Relaxed structures: I4/m Zr5Te4(100) on Fm-3m Cu(111)

2 cells of Zr5Te4(100) on 15 of Cu(111), with [001] along [10-1]; the film is strained by +1.1% and −2.2% in the plane and +0.5% along its normal. The learned potential PET-MAD placed the film on the substrate, for up to three pairs of terminations. DFT then relaxed up to 6 Å on each side of the interface, with the rest of the substrate held and the rest of the film rigid, and the same atoms of each slab alone.

The interface (90 Cu, 24 Te and 30 Zr atoms), relaxed in r2SCAN+rVV10:
144
Lattice="-7.5718 0 0 3.7859 -10.929 0 0 0 43.2" pbc="T T F"
Cu -2.523 -10.205 7.328
Cu 0.001 -10.205 7.328
Cu 2.524 -10.205 7.328
Cu -3.785 -8.019 7.328
Cu -1.261 -8.019 7.328
Cu 1.262 -8.019 7.328
Cu -5.047 -5.834 7.328
Cu -2.523 -5.834 7.328
Cu 0.001 -5.834 7.328
Cu -3.785 -3.648 7.328
Cu -1.261 -3.648 7.328
Cu 1.262 -3.648 7.328
Cu -5.047 -1.462 7.328
Cu -2.523 -1.462 7.328
Cu 0.001 -1.462 7.328
Cu -3.786 -9.477 9.356
Cu -1.262 -9.477 9.356
Cu 1.262 -9.477 9.356
Cu -2.524 -7.291 9.356
Cu 0 -7.291 9.356
Cu 2.524 -7.291 9.356
Cu -3.786 -5.106 9.356
Cu -1.262 -5.106 9.356
Cu 1.262 -5.106 9.356
Cu -5.048 -2.92 9.356
Cu -2.524 -2.92 9.356
Cu 0 -2.92 9.356
Cu -6.31 -0.734 9.356
Cu -3.786 -0.734 9.356
Cu -1.262 -0.734 9.356
Cu -3.781 -10.927 11.388
Cu -1.257 -10.927 11.388
Cu 1.267 -10.927 11.388
Cu -2.519 -8.741 11.388
Cu 0.005 -8.741 11.388
Cu 2.529 -8.741 11.388
Cu -3.781 -6.555 11.388
Cu -1.257 -6.555 11.388
Cu 1.267 -6.555 11.388
Cu -5.043 -4.369 11.388
Cu -2.519 -4.369 11.388
Cu 0.005 -4.369 11.388
Cu -6.305 -2.184 11.388
Cu -3.781 -2.184 11.388
Cu -1.257 -2.184 11.388
Cu -5.035 -5.85 13.43
Cu -2.512 -5.863 13.424
Cu 0.009 -5.859 13.424
Cu -3.765 -3.66 13.394
Cu -1.252 -3.657 13.4
Cu 1.266 -3.659 13.393
Cu -5.043 -1.458 13.429
Cu -2.52 -1.453 13.416
Cu 0.008 -1.454 13.421
Cu -2.518 -10.187 13.465
Cu 0.012 -10.18 13.46
Cu 2.531 -10.174 13.452
Cu -3.772 -8.001 13.497
Cu -1.253 -8.015 13.516
Cu 1.267 -7.996 13.494
Cu -3.753 -5.16 15.42
Cu 1.272 -5.159 15.415
Cu -1.246 -5.15 15.424
Cu -5.024 -2.991 15.406
Cu -2.491 -2.959 15.425
Cu 0.01 -2.962 15.423
Cu -1.247 -0.711 15.434
Cu -3.767 -9.448 15.544
Cu 1.279 -9.438 15.537
Cu -6.29 -0.732 15.472
Cu -3.776 -0.72 15.455
Cu -1.247 -9.483 15.585
Cu -5.027 -7.278 15.637
Cu -2.502 -7.291 15.654
Cu 0.009 -7.285 15.652
Cu -3.735 -2.179 17.348
Cu -5.028 -4.688 17.417
Cu 0.07 -4.57 17.409
Cu -2.542 -4.548 17.424
Cu -6.297 -2.215 17.36
Cu -1.231 -2.079 17.427
Cu 1.269 -10.914 17.529
Cu -3.756 -10.923 17.552
Cu -2.502 -8.815 17.686
Cu 0.014 -8.815 17.681
Cu 2.545 -8.811 17.665
Cu -5.032 -0.051 17.696
Cu -1.246 -6.663 17.835
Cu -3.749 -6.704 17.867
Cu 1.267 -6.712 17.851
Te -1.179 -3.572 19.407
Te -4.957 -3.16 19.364
Zr -7.012 -1.2 19.907
Zr -2.912 -1.198 19.902
Zr -3.262 -5.271 20.34
Zr 0.928 -5.268 20.332
Te -1.168 -10.667 21.427
Te 2.615 -10.556 21.564
Zr -4.96 -2.845 22.138
Zr -1.176 -2.808 22.12
Te -1.167 -5.971 22.41
Te -4.958 -6.003 22.56
Zr -6.825 -0.718 23.501
Zr -3.086 -0.717 23.502
Zr -3.03 -4.354 24.053
Zr 0.698 -4.349 24.054
Te -3.058 -8.877 24.421
Te 0.719 -8.877 24.421
Te -4.952 -2.287 25.081
Te -1.166 -2.287 25.081
Zr -4.953 -6.874 25.359
Zr -1.167 -6.874 25.359
Zr -1.167 -10.416 26.003
Zr 2.619 -10.416 26.003
Te -3.06 -5.254 26.885
Te 0.726 -5.254 26.885
Zr -3.06 -8.318 27.449
Zr 0.726 -8.318 27.449
Te -6.845 -0.453 28.013
Te -3.06 -0.453 28.013
Zr -4.953 -6.22 28.895
Zr -1.167 -6.22 28.895
Zr -1.167 -9.762 29.539
Zr 2.619 -9.762 29.539
Te -4.953 -3.42 29.817
Te -1.167 -3.42 29.817
Te -3.06 -7.75 30.488
Te 0.726 -7.75 30.488
Zr -6.847 -1.394 30.797
Zr -3.061 -1.394 30.797
Zr -3.061 -4.977 31.462
Zr 0.725 -4.977 31.462
Te -1.169 -10.652 32.33
Te 2.617 -10.652 32.33
Zr -4.954 -2.85 32.834
Zr -1.168 -2.85 32.834
Te -4.956 -5.913 33.515
Te -1.17 -5.913 33.515
Zr -6.849 -0.937 34.158
Zr -3.063 -0.937 34.158
Zr -3.064 -4.12 34.79
Zr 0.722 -4.12 34.79
Te -4.956 -2.245 35.935
Te -1.17 -2.245 35.935

The strained slab of I4/m Zr5Te4(100) alone (24 Te and 30 Zr atoms), relaxed in r2SCAN+rVV10:
54
Lattice="-7.5718 0 0 3.7859 -10.929 0 0 0 30.24" pbc="T T F"
Te -4.923 -3.43 6.649
Te -1.138 -3.436 6.649
Zr -6.82 -1.562 7.781
Zr -3.027 -1.562 7.781
Zr -3.035 -4.772 8.417
Zr 0.754 -4.772 8.417
Te -1.138 -10.707 9.084
Te 2.648 -10.703 9.087
Zr -4.923 -2.855 9.726
Zr -1.137 -2.855 9.726
Te -4.928 -5.965 10.245
Te -1.143 -5.965 10.243
Zr -6.814 -0.705 11.136
Zr -3.029 -0.706 11.135
Zr -3.032 -4.302 11.752
Zr 0.753 -4.303 11.753
Te -3.032 -8.869 12.08
Te 0.753 -8.869 12.08
Te -4.921 -2.265 12.753
Te -1.135 -2.265 12.753
Zr -4.921 -6.852 13.03
Zr -1.136 -6.852 13.03
Zr -1.135 -10.394 13.675
Zr 2.65 -10.394 13.675
Te -3.028 -5.232 14.557
Te 0.758 -5.232 14.557
Zr -3.028 -8.296 15.12
Zr 0.757 -8.296 15.12
Te -6.814 -0.431 15.684
Te -3.028 -0.431 15.684
Zr -4.921 -6.197 16.566
Zr -1.135 -6.197 16.566
Zr -1.135 -9.74 17.21
Zr 2.651 -9.74 17.21
Te -4.921 -3.398 17.488
Te -1.135 -3.398 17.488
Te -3.028 -7.728 18.159
Te 0.758 -7.728 18.159
Zr -6.815 -1.372 18.468
Zr -3.029 -1.372 18.468
Zr -3.029 -4.955 19.134
Zr 0.757 -4.955 19.134
Te -1.138 -10.63 20.001
Te 2.648 -10.63 20.001
Zr -4.922 -2.828 20.505
Zr -1.136 -2.828 20.505
Te -4.924 -5.891 21.186
Te -1.139 -5.891 21.186
Zr -6.817 -0.915 21.829
Zr -3.031 -0.915 21.829
Zr -3.032 -4.098 22.461
Zr 0.753 -4.098 22.461
Te -4.924 -2.223 23.606
Te -1.138 -2.223 23.606
